Relaxed surfaces of HgCdSeS (R3m)

Miller indices refer to the conventional cell with roughly a = 4.3 Å, c = 21.1 Å. A slab's termination, or an adsorbate's site, needn't be the most stable one. Unless it was free, the lattice is the bulk crystal's, which may come from another functional.

A (01-18) slab (7 Cd, 7 Hg, 7 S and 7 Se atoms), relaxed in r2SCAN+rVV10 with the first 16 atoms held:
28
Lattice="4.2395 0 0 0 11.9935 0 0 0 29.3647" pbc="T T F"
Cd 0 11.903 11.431
Se 2.12 4.437 11.473
S 2.12 10.475 11.532
Hg 0 6.006 11.572
Se 0 1.44 13.594
Cd 2.12 8.906 13.552
Hg 2.12 3.009 13.692
S 0 7.478 13.653
Cd 0 5.909 15.672
Se 2.12 10.436 15.714
Hg 0 0.012 15.813
S 2.12 4.481 15.773
Cd 2.12 2.912 17.793
Se 0 7.439 17.835
S 0 1.484 17.894
Hg 2.12 9.008 17.933
S 2.12 4.07 7.32
Cd 0 5.072 7.893
Se 0 7.424 9.144
S 0 1.221 9.355
Cd 2.12 2.535 9.391
Hg 2.12 8.681 9.899
Hg 0 5.525 19.47
Cd 0 11.698 19.851
S 2.12 10.374 19.977
Se 2.12 4.227 20.189
Hg 2.12 2.039 21.701
Se 0 0.853 22.335

A (01-18) slab (10 Cd, 10 Hg, 10 S and 10 Se atoms), relaxed in r2SCAN+rVV10 with the first 11 atoms held:
40
Lattice="4.2395 0 0 0 11.9935 0 0 0 33.6059" pbc="T T F"
Hg 2.12 3.009 13.692
S 0 7.478 13.653
Cd 0 5.909 15.672
Se 2.12 10.436 15.714
Hg 0 0.012 15.813
S 2.12 4.481 15.773
Cd 2.12 2.912 17.793
Se 0 7.439 17.835
S 0 1.484 17.894
Hg 2.12 9.008 17.933
Cd 0 11.908 19.914
Se 2.12 10.495 6.914
S 2.12 4.212 7.241
Cd 0 5.35 7.826
Hg 0 11.694 7.791
Hg 2.12 9.093 9.131
Cd 2.12 2.833 9.339
Se 0 7.487 9.319
S 0 1.428 9.569
S 2.12 10.367 11.444
Se 2.12 4.452 11.469
Hg 0 6.046 11.561
Cd 0 11.779 11.552
Cd 2.12 8.904 13.537
Se 0 1.437 13.604
Se 2.12 4.464 19.928
S 2.12 10.494 19.984
Hg 0 6.051 20.106
Hg 2.12 2.814 21.958
Cd 2.12 8.979 22.013
Se 0 1.266 22.192
S 0 7.556 22.151
S 2.12 4.537 23.953
Cd 0 5.926 24.166
Se 2.12 10.396 24.289
Hg 0 11.961 24.666
Cd 2.12 2.74 25.655
Hg 2.12 8.321 25.854
S 0 1.697 26.442
Se 0 7.031 26.567

A (11-20) slab (10 Cd, 10 Hg, 10 S and 10 Se atoms), relaxed in r2SCAN+rVV10 with the first 8 atoms held:
40
Lattice="7.343 0 0 2.4477 6.9273 0 0 0 33.4576" pbc="T T F"
Hg 7.343 0.003 15.669
S 7.343 2.552 15.669
Cd 4.895 3.294 15.669
Se 4.895 5.943 15.669
Hg 3.671 0.003 17.789
S 3.671 2.552 17.789
Cd 1.224 3.294 17.789
Se 8.567 5.943 17.789
Se 4.932 5.992 6.794
S 7.358 2.665 7.212
Hg 0.363 0.264 7.634
Cd 5.156 3.625 7.84
Hg 6.105 6.905 8.943
Cd 1.204 3.34 9.328
Se 8.557 5.989 9.32
S 3.622 2.507 9.443
Se 4.919 5.94 11.248
Hg 0.033 0.01 11.49
S 7.336 2.566 11.467
Cd 4.885 3.291 11.554
Hg 6.034 6.842 13.445
S 3.646 2.495 13.601
Cd 1.232 3.308 13.566
Se 8.543 5.954 13.558
S 7.318 2.495 19.857
Cd 4.903 3.308 19.892
Se 4.871 5.954 19.899
Hg 9.705 6.842 20.012
Cd 1.214 3.291 21.904
Hg 3.704 0.01 21.968
S 3.665 2.566 21.991
Se 8.591 5.94 22.21
S 7.294 2.507 24.015
Cd 4.875 3.34 24.129
Se 4.886 5.989 24.137
Hg 9.777 6.905 24.514
Cd 1.484 3.625 25.618
Hg 4.035 0.264 25.823
S 3.686 2.665 26.245
Se 8.604 5.992 26.664
